Relaxed structures from a DFT study of an O vacancy in a stack of amorphous Al2O3 between W(110) electrodes with 6.2 more O per nm²

They can include metastable forms and reference structures, such as a clean host or a free molecule. Learned potentials proposed many of the starting structures, and made any amorphous part.

A periodic cell (Al66O112W80), relaxed in r2SCAN:
258
Lattice="10.3903 0 0 -0.9665 10.9352 0 0.2203 -0.4904 27.9733" pbc="T T T"
W 8.375 0.649 0.021
W 5.792 1.411 0.03
W 0.473 2.642 0.05
W 5.625 4.029 0.024
W 2.662 7.567 0.042
W 0.003 8.169 0.028
W 4.994 9.535 -0.002
W 3.032 2.198 0.085
W 2.741 4.906 0.104
W 0.137 5.404 0.114
W 5.256 6.895 0.067
W 4.545 0.394 2.205
W 1.886 1.059 2.246
W 9.614 1.74 2.229
W 4.279 3.123 2.224
W 9.361 4.476 2.214
W 6.703 5.134 2.218
W 4.038 5.846 2.231
W 9.132 7.212 2.225
W 6.473 7.899 2.164
W 1.173 9.285 2.205
W 8.894 9.939 2.187
W 6.235 10.61 2.174
W 6.963 2.424 2.256
W 1.619 3.809 2.269
W 1.395 6.569 2.275
W 3.816 8.611 2.276
W 0.679 0.056 4.449
W 7.916 6.202 4.44
W 7.679 8.943 4.439
W 8.41 0.73 4.452
W 5.733 1.417 4.466
W 3.088 2.096 4.479
W 0.41 2.791 4.481
W 8.144 3.477 4.485
W 5.5 4.158 4.47
W 2.844 4.836 4.482
W 0.174 5.529 4.478
W 5.264 6.879 4.479
W 2.594 7.576 4.483
W -0.066 8.277 4.471
W 5.014 9.621 4.458
W 2.35 10.309 4.495
W 9.614 1.788 6.71
W 6.971 2.464 6.701
W 4.286 3.131 6.715
W 1.612 3.823 6.696
W 9.366 4.523 6.724
W 4.044 5.879 6.731
W 1.395 6.547 6.693
W 9.131 7.247 6.66
W 6.454 7.914 6.653
W 3.791 8.611 6.735
W 1.165 9.314 6.742
W 8.881 10.01 6.697
W 6.229 10.684 6.656
W 4.545 0.407 6.751
W 1.883 1.079 6.771
W 6.71 5.183 6.777
W -0.124 8.235 8.798
W 7.73 9.016 8.771
W 5.188 9.651 8.802
W 8.379 0.897 8.912
W 5.679 1.466 8.921
W 3.087 2.135 8.857
W 5.538 4.075 8.912
W 2.772 4.799 8.879
W 0.078 5.639 8.925
W 7.914 6.366 8.917
W 5.264 7.029 8.935
W 0.414 2.777 9.014
W 8.168 3.578 9.003
W 2.495 7.605 8.97
W 0.666 0.127 9.052
W 2.335 10.219 9.134
O 4.382 5.181 10.173
O 9.224 9.407 10.224
O 6.724 0.379 10.262
O 2.073 3.359 10.285
O 1.702 5.885 10.253
O 9.993 4.122 10.36
O 4.151 1.109 10.456
O 9.98 1.296 10.459
O 6.699 6.578 10.464
O 6.987 3.82 10.569
O 0.981 10.697 10.587
O 2.633 8.824 10.877
Al 4.351 8.334 11.018
Al 1.034 4.344 11.593
Al 6.881 -0.058 11.937
Al 4.254 5.309 11.903
Al 1.202 9.544 11.937
Al 8.742 9.586 11.935
O 8.577 -0.067 12.217
Al 4.039 1.06 12.243
Al 6.828 6.845 12.244
O 4.905 6.935 12.219
O 8.225 7.973 12.229
O 5.263 9.284 12.232
Al 9.752 1.502 12.317
Al 7.218 3.928 12.396
O 0.762 2.739 12.512
O 0.7 7.911 12.489
O 5.375 4.189 12.554
O 8.305 2.517 12.695
O 2.707 5.228 12.679
O 0.303 5.516 12.726
O 7.964 5.535 12.664
Al 9.443 6.732 12.788
O 5.723 0.854 12.943
O -0.319 10.282 12.861
O 2.383 10.491 12.943
O 3.495 2.501 13.16
Al 1.743 6.652 13.187
Al 4.986 8.224 13.692
Al 1.837 2.546 13.861
O 3.219 8.024 13.853
Al 4.924 3.381 14.102
O 6.43 7.252 14.116
O 9.821 1.144 14.194
O 6.788 3.603 14.297
Al 8.354 2.132 14.489
O 9.299 7.322 14.515
Al 2.471 9.503 14.451
Al 0.669 -0.124 14.709
Al 5.744 0.357 14.695
O 2.001 1.09 14.843
O 5.383 9.591 14.835
O 1.539 6.508 15.03
O 0.863 9.243 15.031
O 4.834 1.916 15.248
O 1.492 3.675 15.223
O 4.142 4.517 15.321
Al 7.726 7.354 15.296
O 7.161 1.167 15.461
O 8.976 3.492 15.484
Al 2.461 5.105 15.544
Al 0.283 7.673 15.57
O 3.278 10.566 15.605
Al 7.525 4.442 15.681
Al 3.311 1.095 16.02
Al 0.076 3.582 16.387
O 7.935 5.983 16.36
O 7.403 8.703 16.409
O -0.747 10.56 16.445
Al 5.714 9.18 16.54
Al 6.147 2.074 16.723
O 6.325 3.816 16.749
Al 4.664 4.3 17.129
O -0.569 7.802 17.147
O 4.525 8.069 17.138
O 0.22 5.139 17.226
O 2.871 5.285 17.292
Al 8.805 9.3 17.357
O 2.436 0.814 17.545
O 0.086 2.318 17.479
O 4.446 2.414 17.54
Al 0.517 0.74 17.925
Al 9.139 6.151 17.933
O 5.407 10.273 17.918
O 7.166 1.768 18.099
Al 3.813 6.785 18.111
O 5.232 5.659 18.182
O 2.458 8.315 18.393
O 8.285 10.564 18.465
Al 1.495 5.302 18.596
Al 3.928 9.39 18.587
Al 3.585 1.396 18.727
O 8.252 4.625 18.67
Al 7.683 0.283 18.929
O 7.889 7.018 19.082
Al 7.763 3.019 19.231
Al 6.684 5.456 19.24
O 0.266 6.471 19.285
Al 1.041 8.109 19.444
O 4.222 -0.051 19.572
O 2.955 6.102 19.567
O -0.005 9.434 19.614
O 0.992 1.143 19.732
O 6.139 3.677 19.749
O 0.963 4.129 19.802
O 3.365 2.64 19.935
O 4.612 8.315 19.898
O 8.514 1.693 20.092
Al 1.622 2.641 20.381
O 6.234 10.567 20.604
Al 0.928 -0.267 20.821
Al -0.125 5.283 20.842
Al 3.39 7.275 20.792
Al 4.861 3.253 20.916
Al 7.927 7.221 20.867
O 6.53 6.085 20.959
O 1.819 8.041 21.094
Al 5.551 9.06 21.281
Al 4.059 0.127 21.399
O 9.061 4.15 21.364
Al 8.384 0.684 21.493
O 9.513 6.867 21.526
O 4.884 1.674 21.832
O 4.003 4.608 21.793
O 9.855 -0.267 21.857
O 2.323 0.243 21.886
O 7.217 8.511 21.911
O 1.182 5.601 22.038
O 1.774 2.822 22.13
O 4.043 9.719 22.084
O 4.447 7.226 22.231
O 6.277 3.842 22.337
Al 5.463 5.613 22.329
Al 0.762 7.356 22.408
Al 8.032 3.533 22.537
Al 2.378 4.443 22.526
O 7.657 1.768 22.695
Al 8.538 9.212 23.143
Al 5.935 2.071 23.224
O -0.086 8.685 23.263
Al 1.579 1.437 23.354
Al 3.628 8.509 23.448
O 2.22 7.29 23.693
O 0.039 2.272 24.035
O 6.014 5.962 24.039
O 8.598 -0.41 24.174
O 1.005 0.013 24.349
O 5.713 0.601 24.274
O 8.113 3.949 24.293
O 2.611 4.532 24.262
O 5.306 8.787 24.284
O 2.591 9.74 24.31
O 3.094 1.724 24.366
O 8.157 7.771 24.437
O 5.338 3.231 24.524
O 0.003 5.392 24.822
Al 6.44 7.512 24.817
Al 0.855 9.344 24.78
Al 5.976 10.389 24.813
Al 6.53 4.482 24.918
Al 4.063 0.346 24.971
Al 3.628 3.301 25.001
Al 1.681 6.121 24.983
Al 9.924 0.696 25.072
Al 9.738 3.64 25.101
Al 9.366 6.866 25.532
O 0.548 7.701 25.652
O 9.598 2.09 26.265
O 2.697 5.922 26.404
O 1.22 10.003 26.463
O 8.849 10.402 26.482
O 6.956 -0.366 26.591
O 6.373 5.08 26.577
O 6.259 7.853 26.562
O 4.333 0.535 26.703
O 3.971 3.263 26.718
O 9.131 4.365 26.735
W 0.884 -0.442 27.947
W 8.011 8.185 27.866
W 2.612 9.725 27.945
W 8.398 2.816 27.951
W 8.146 5.658 27.951

A periodic cell (Al66O112W80), relaxed in r2SCAN:
258
Lattice="10.3903 0 0 -0.9665 10.9352 0 0.2203 -0.4904 27.9733" pbc="T T T"
W 5.794 1.514 -0.001
W 0.607 2.877 0.027
W 0.181 5.739 0.025
W 5.227 6.96 0.046
W 5.045 9.604 0.005
W 5.694 4.175 0.105
W 2.649 7.711 0.051
W 3.223 2.269 0.161
W 8.989 10.07 2.124
W 4.647 0.494 2.195
W 1.998 1.177 2.213
W 9.704 1.865 2.162
W 7.088 2.529 2.225
W 1.722 3.943 2.194
W 9.458 4.612 2.167
W 6.804 5.262 2.208
W 1.483 6.673 2.2
W 9.22 7.333 2.196
W 6.564 8.009 2.153
W 3.893 8.705 2.245
W 1.247 9.408 2.166
W 6.316 10.726 2.151
W 4.387 3.247 2.252
W 4.137 5.973 2.257
W 0.761 0.154 4.424
W 8.512 0.834 4.423
W 0.522 2.891 4.439
W 8.25 3.578 4.446
W 0.269 5.63 4.432
W 8.013 6.306 4.421
W 0.026 8.374 4.423
W 7.768 9.046 4.399
W 5.107 9.725 4.433
W 5.835 1.521 4.457
W 3.18 2.194 4.462
W 5.61 4.255 4.478
W 2.938 4.942 4.462
W 5.357 6.981 4.463
W 2.682 7.686 4.466
W 2.44 10.412 4.47
W 9.224 7.347 6.628
W 6.547 8.015 6.631
W 6.319 10.775 6.629
W 4.637 0.503 6.737
W 9.701 1.885 6.691
W 7.074 2.556 6.686
W 4.377 3.224 6.702
W 1.699 3.916 6.669
W 9.462 4.619 6.694
W 6.808 5.277 6.747
W 4.135 5.974 6.71
W 1.481 6.646 6.665
W 3.876 8.708 6.707
W 1.254 9.414 6.721
W 8.979 10.108 6.669
W 1.974 1.175 6.751
W 7.814 9.108 8.748
W 2.846 4.883 8.846
W -0.048 8.331 8.77
W 5.282 9.743 8.784
W 8.47 0.983 8.895
W 5.761 1.555 8.915
W 3.164 2.22 8.85
W 5.625 4.163 8.886
W 0.159 5.725 8.902
W 8 6.451 8.89
W 5.349 7.116 8.898
W 2.583 7.685 8.934
W 0.751 0.218 9.046
W 0.507 2.869 9.005
W 8.244 3.687 9.001
W 2.405 10.306 9.124
O 4.457 5.257 10.136
O 6.801 0.449 10.246
O 1.817 6.041 10.17
O 9.298 9.482 10.213
O 2.154 3.463 10.29
O 4.219 1.169 10.441
O 10.026 1.376 10.442
O -0.294 4.215 10.355
O 6.766 6.639 10.431
O 2.019 -0.164 10.593
O 7.055 3.855 10.566
O 2.693 8.891 10.852
Al 4.407 8.389 10.987
Al 1.099 4.36 11.637
Al 6.927 -0.021 11.918
Al 4.283 5.339 11.866
Al 1.251 9.58 11.927
Al 8.796 9.618 11.923
O 8.627 -0.031 12.197
Al 4.065 1.083 12.231
Al 6.868 6.883 12.216
O 4.935 6.968 12.178
O 8.273 8.007 12.213
O 5.319 9.314 12.218
Al 9.777 1.541 12.31
Al 7.233 3.958 12.408
O 0.794 2.756 12.509
O 5.378 4.197 12.525
O 0.741 7.946 12.471
O 2.718 5.261 12.612
O 7.991 5.564 12.642
O 8.321 2.541 12.711
O 0.34 5.552 12.726
Al 9.472 6.756 12.79
O 5.751 0.869 12.922
O -0.271 10.31 12.858
O 2.426 10.511 12.955
O 3.493 2.512 13.15
Al 1.785 6.696 13.189
Al 5.003 8.231 13.662
O 3.229 8.029 13.828
Al 1.844 2.526 13.879
Al 4.917 3.398 14.087
O 6.449 7.262 14.083
O 9.863 1.169 14.186
O 6.769 3.648 14.294
Al 8.375 2.116 14.494
O 9.305 7.325 14.521
Al 2.491 9.512 14.465
Al 0.696 -0.125 14.713
Al 5.745 0.35 14.671
O 5.361 9.572 14.832
O 2.028 1.091 14.881
O 1.551 6.52 15.037
O 0.882 9.238 15.041
O 4.849 1.917 15.211
O 1.457 3.678 15.206
O 4.106 4.507 15.319
Al 7.722 7.331 15.293
O 7.166 1.155 15.435
O 8.94 3.467 15.518
Al 2.426 5.095 15.565
Al 0.282 7.675 15.591
O 3.294 10.575 15.625
Al 7.488 4.416 15.717
Al 3.335 1.108 16.08
Al 0.058 3.561 16.387
O 7.906 5.962 16.367
O 7.352 8.662 16.413
O -0.789 10.526 16.418
Al 5.653 9.124 16.543
Al 6.113 2.038 16.689
O 6.266 3.779 16.763
Al 4.604 4.269 17.134
O 4.459 8.012 17.136
O 0.181 5.11 17.235
O 9.782 7.777 17.153
O 2.829 5.218 17.314
Al 8.759 9.273 17.338
O 0.117 2.284 17.457
O 4.357 2.309 17.488
O 2.404 0.71 17.564
Al 0.498 0.696 17.907
O 5.358 10.205 17.93
Al 9.09 6.115 17.962
O 7.103 1.712 18.076
Al 3.763 6.741 18.149
O 5.176 5.608 18.207
O 2.4 8.258 18.423
O 8.248 10.537 18.443
Al 1.436 5.245 18.625
Al 3.872 9.335 18.613
O 8.194 4.567 18.686
Al 3.534 1.311 18.758
Al 7.636 0.231 18.912
O 7.816 6.945 19.113
Al 7.681 2.961 19.222
Al 6.617 5.393 19.278
O 0.192 6.409 19.301
Al 0.979 8.041 19.475
O 4.175 -0.127 19.61
O 2.881 6.042 19.584
O -0.082 9.354 19.64
O 0.934 1.081 19.718
O 6.07 3.603 19.756
O 0.891 4.06 19.822
O 3.312 2.567 19.95
O 4.554 8.225 19.909
O 8.441 1.642 20.073
Al 1.564 2.567 20.382
O 6.172 10.513 20.578
Al 0.856 -0.319 20.809
Al 3.319 7.2 20.826
Al -0.217 5.175 20.877
Al 7.852 7.132 20.9
Al 4.829 3.168 20.976
O 6.457 5.998 21.009
O 1.741 7.953 21.132
Al 5.502 9.012 21.265
O 8.978 4.043 21.435
Al 3.996 0.037 21.456
Al 8.275 0.658 21.482
O 9.433 6.752 21.545
O 9.768 -0.272 21.833
O 3.918 4.527 21.785
O 2.24 0.163 21.885
O 4.802 1.585 21.882
O 7.167 8.468 21.892
O 1.644 2.739 22.146
O 1.106 5.51 22.061
O 4.012 9.621 22.096
O 4.335 7.112 22.275
O 6.133 3.732 22.36
Al 5.381 5.522 22.407
Al 0.663 7.262 22.432
Al 2.316 4.349 22.497
Al 7.877 3.462 22.578
O 7.541 1.684 22.71
Al 8.458 9.258 23.073
O -0.228 8.592 23.248
Al 5.819 1.971 23.333
Al 1.488 1.351 23.372
Al 3.607 8.402 23.489
O 2.107 7.205 23.766
O 5.941 5.864 24.076
O 0.003 2.219 24.219
O 2.561 4.462 24.243
O 2.482 9.64 24.222
O 7.516 10.43 24.155
O 0.804 -0.068 24.28
O 5.578 0.458 24.306
O 3.022 1.598 24.312
O 8.031 3.828 24.315
O 5.253 8.635 24.368
O 5.255 3.131 24.659
O -0.087 5.453 24.734
Al 0.737 9.341 24.734
Al 5.866 10.27 24.839
Al 9.71 3.71 24.935
Al 1.655 5.926 24.903
Al 6.599 7.374 24.875
Al 3.891 0.202 25.042
Al 3.515 3.169 25.02
Al 9.714 0.619 25.062
Al 6.48 4.492 25.215
Al 9.19 6.836 25.464
O 0.283 7.882 25.732
O 7.687 5.794 25.897
O 8.664 1.591 26.191
O 1.331 10.262 26.303
O 8.868 10.252 26.499
O 6.906 -0.351 26.614
O 2.714 3.006 26.585
O 5.104 4.884 26.568
O 2.202 5.779 26.586
O 6.308 7.906 26.641
O 4.407 0.605 26.709
O 10.188 3.638 26.68
W 8.385 2.931 27.845
W 0.227 7.817 27.845
W 0.979 -0.205 27.872
W 8.699 0.349 27.863
W 3.23 4.506 27.938
W 8.195 5.769 27.916
W 8.08 8.417 27.94
W 2.627 9.817 27.895

A periodic cell (Al66O112W80, net moment 0.8 μB), relaxed in r2SCAN:
258
Lattice="10.3903 0 0 -0.9665 10.9352 0 0.2203 -0.4904 27.9733" pbc="T T T"
W 0.661 0.248 0.005
W 0.175 5.679 0.006
W 7.965 6.264 -0.002
W 5.055 9.605 0.023
W 3.17 2.221 0.13
W 0.55 2.827 0.088
W 5.694 4.173 0.086
W 5.24 6.953 0.055
W 2.684 7.639 0.077
W 8.968 10.059 2.148
W 4.629 0.474 2.211
W 1.986 1.156 2.246
W 9.676 1.869 2.192
W 7.061 2.524 2.216
W 4.369 3.224 2.243
W 1.712 3.927 2.205
W 9.443 4.606 2.182
W 6.791 5.253 2.214
W 1.475 6.647 2.205
W 9.22 7.33 2.182
W 6.553 8.005 2.17
W 1.239 9.376 2.193
W 6.302 10.713 2.158
W 4.131 5.948 2.264
W 3.892 8.685 2.265
W 0.746 0.144 4.44
W 8.491 0.826 4.44
W 0.256 5.618 4.44
W 8 6.296 4.43
W 0.012 8.361 4.434
W 7.753 9.034 4.411
W 5.093 9.714 4.447
W 5.821 1.509 4.461
W 3.167 2.183 4.47
W 0.507 2.883 4.455
W 8.232 3.571 4.454
W 5.594 4.241 4.478
W 2.925 4.928 4.468
W 5.345 6.968 4.468
W 2.67 7.67 4.473
W 2.431 10.396 4.49
W 9.211 7.337 6.637
W 6.535 8.005 6.64
W 6.307 10.766 6.639
W 4.624 0.494 6.745
W 9.687 1.877 6.7
W 7.059 2.549 6.692
W 4.365 3.215 6.707
W 1.688 3.907 6.677
W 9.448 4.61 6.702
W 4.123 5.963 6.718
W 1.469 6.634 6.675
W 3.863 8.696 6.72
W 1.242 9.4 6.732
W 8.966 10.096 6.681
W 1.961 1.164 6.761
W 6.794 5.268 6.754
W -0.057 8.32 8.78
W 7.806 9.096 8.756
W 5.27 9.733 8.791
W 8.458 0.979 8.903
W 5.75 1.545 8.918
W 3.155 2.211 8.854
W 5.612 4.152 8.894
W 2.834 4.874 8.855
W 0.146 5.715 8.91
W 7.986 6.443 8.897
W 5.333 7.104 8.907
W 2.569 7.673 8.95
W 0.492 2.858 9.009
W 8.231 3.67 9.003
W 0.741 0.209 9.052
W 2.395 10.294 9.13
O 4.444 5.244 10.146
O 1.795 6.009 10.199
O 9.29 9.476 10.221
O 6.793 0.445 10.251
O 2.144 3.449 10.29
O 4.211 1.163 10.445
O 10.022 1.367 10.449
O 10.078 4.204 10.357
O 6.755 6.631 10.44
O 2.011 -0.168 10.599
O 7.046 3.858 10.57
O 2.684 8.883 10.863
Al 4.402 8.389 10.99
Al 1.093 4.372 11.623
Al 6.923 -0.022 11.921
Al 4.28 5.343 11.874
Al 1.246 9.58 11.931
Al 8.788 9.621 11.928
O 8.621 -0.028 12.207
Al 4.063 1.084 12.232
Al 6.864 6.883 12.221
O 4.932 6.971 12.187
O 8.265 8.01 12.22
O 5.311 9.316 12.223
Al 9.777 1.547 12.309
Al 7.234 3.962 12.403
O 0.792 2.765 12.507
O 5.382 4.207 12.531
O 0.735 7.949 12.48
O 2.723 5.263 12.637
O 8.322 2.547 12.707
O 0.338 5.555 12.727
O 7.99 5.568 12.652
Al 9.471 6.761 12.789
O 5.75 0.872 12.924
O -0.276 10.311 12.864
O 2.422 10.515 12.958
O 3.498 2.516 13.15
Al 1.781 6.698 13.19
Al 5 8.234 13.664
O 3.228 8.035 13.837
Al 1.845 2.538 13.871
Al 4.921 3.401 14.083
O 6.444 7.264 14.091
O 9.863 1.178 14.187
O 6.774 3.642 14.295
Al 8.373 2.126 14.489
O 9.308 7.333 14.522
Al 2.492 9.518 14.467
Al 0.695 -0.114 14.708
Al 5.749 0.354 14.67
O 5.365 9.579 14.832
O 2.028 1.101 14.875
O 1.551 6.526 15.038
O 0.883 9.249 15.046
O 4.852 1.922 15.212
O 1.466 3.684 15.207
O 4.116 4.513 15.318
Al 7.725 7.341 15.288
O 7.169 1.161 15.435
O 8.946 3.478 15.512
Al 2.436 5.103 15.552
Al 0.286 7.684 15.586
O 3.296 10.582 15.628
Al 7.494 4.427 15.708
Al 3.335 1.118 16.069
Al 0.063 3.571 16.381
O 7.912 5.972 16.362
O 7.362 8.674 16.41
O -0.786 10.542 16.418
Al 5.665 9.136 16.538
Al 6.115 2.05 16.68
O 6.278 3.79 16.761
Al 4.614 4.279 17.128
O 4.47 8.027 17.137
O 0.188 5.121 17.23
O 9.793 7.79 17.154
O 2.836 5.237 17.305
Al 8.767 9.286 17.335
O 0.109 2.3 17.46
O 4.356 2.335 17.486
O 2.407 0.728 17.557
Al 0.506 0.714 17.899
Al 9.098 6.125 17.946
O 5.371 10.212 17.93
O 7.094 1.715 18.074
Al 3.766 6.751 18.133
O 5.184 5.624 18.197
O 2.406 8.277 18.405
O 8.256 10.544 18.448
Al 1.448 5.26 18.612
Al 3.88 9.348 18.6
Al 3.534 1.336 18.749
O 8.202 4.581 18.672
Al 7.639 0.236 18.908
O 7.829 6.961 19.099
Al 7.687 2.974 19.199
Al 6.628 5.408 19.262
O 0.205 6.423 19.294
Al 0.986 8.058 19.454
O 4.181 -0.106 19.598
O 2.892 6.068 19.576
O -0.067 9.377 19.633
O 0.97 1.111 19.716
O 6.079 3.622 19.739
O 0.916 4.079 19.815
O 4.553 8.267 19.914
O 8.459 1.657 20.044
O 3.33 2.58 19.957
Al 1.586 2.597 20.402
O 6.19 10.52 20.597
Al 0.901 -0.289 20.789
Al 3.325 7.227 20.82
Al -0.189 5.204 20.859
Al 7.868 7.146 20.883
Al 4.844 3.188 20.962
O 6.474 6.017 20.994
O 1.743 7.986 21.113
Al 5.498 9.015 21.291
Al 4.022 0.068 21.432
O 9.006 4.075 21.411
Al 8.307 0.688 21.456
O 9.45 6.783 21.532
O 9.817 -0.229 21.822
O 3.934 4.546 21.778
O 2.267 0.165 21.902
O 4.847 1.601 21.865
O 7.201 8.484 21.894
O 1.126 5.538 22.044
O 3.998 9.652 22.129
O 1.668 2.754 22.167
O 4.386 7.164 22.245
O 6.172 3.747 22.333
Al 5.391 5.538 22.383
Al 0.677 7.284 22.414
Al 2.329 4.378 22.518
Al 7.922 3.5 22.566
O 7.607 1.715 22.687
Al 8.497 9.312 22.989
Al 5.895 2.016 23.29
O -0.253 8.579 23.289
Al 1.535 1.322 23.395
Al 3.616 8.418 23.506
O 2.149 7.238 23.701
O 5.913 5.843 24.056
O 5.709 0.474 24.249
O 0.029 2.121 24.204
O 2.611 4.534 24.245
O 7.592 10.382 24.156
O 3.098 1.632 24.268
O 8.059 3.811 24.314
O 0.937 -0.105 24.412
O 5.271 8.627 24.373
O 2.52 9.651 24.385
O 5.309 3.126 24.634
O -0.051 5.286 24.718
Al 0.768 9.226 24.801
Al 5.942 10.245 24.844
Al 4.067 0.286 24.914
Al 1.626 6.015 24.938
Al 3.571 3.232 24.99
Al 9.727 3.58 24.956
Al 6.51 7.292 24.954
Al 9.783 0.559 25.119
Al 6.526 4.478 25.223
O 0.495 7.55 25.599
Al 9.374 6.546 25.701
O 7.657 5.935 25.772
O 8.675 1.573 26.166
O 5.145 4.893 26.543
O 8.786 10.197 26.538
O 6.882 -0.352 26.607
O 2.818 3.017 26.552
O 2.227 5.738 26.607
O 6.309 7.934 26.647
O 1.043 9.7 26.625
O 4.268 0.488 26.654
O -0.144 3.541 26.682
W 8.374 2.945 27.833
W 0.275 7.847 27.839
W 8.642 0.357 27.873
W 8.128 8.447 27.899
W 5.955 1.011 27.964
W 3.221 4.46 27.951
W 2.654 9.769 27.966
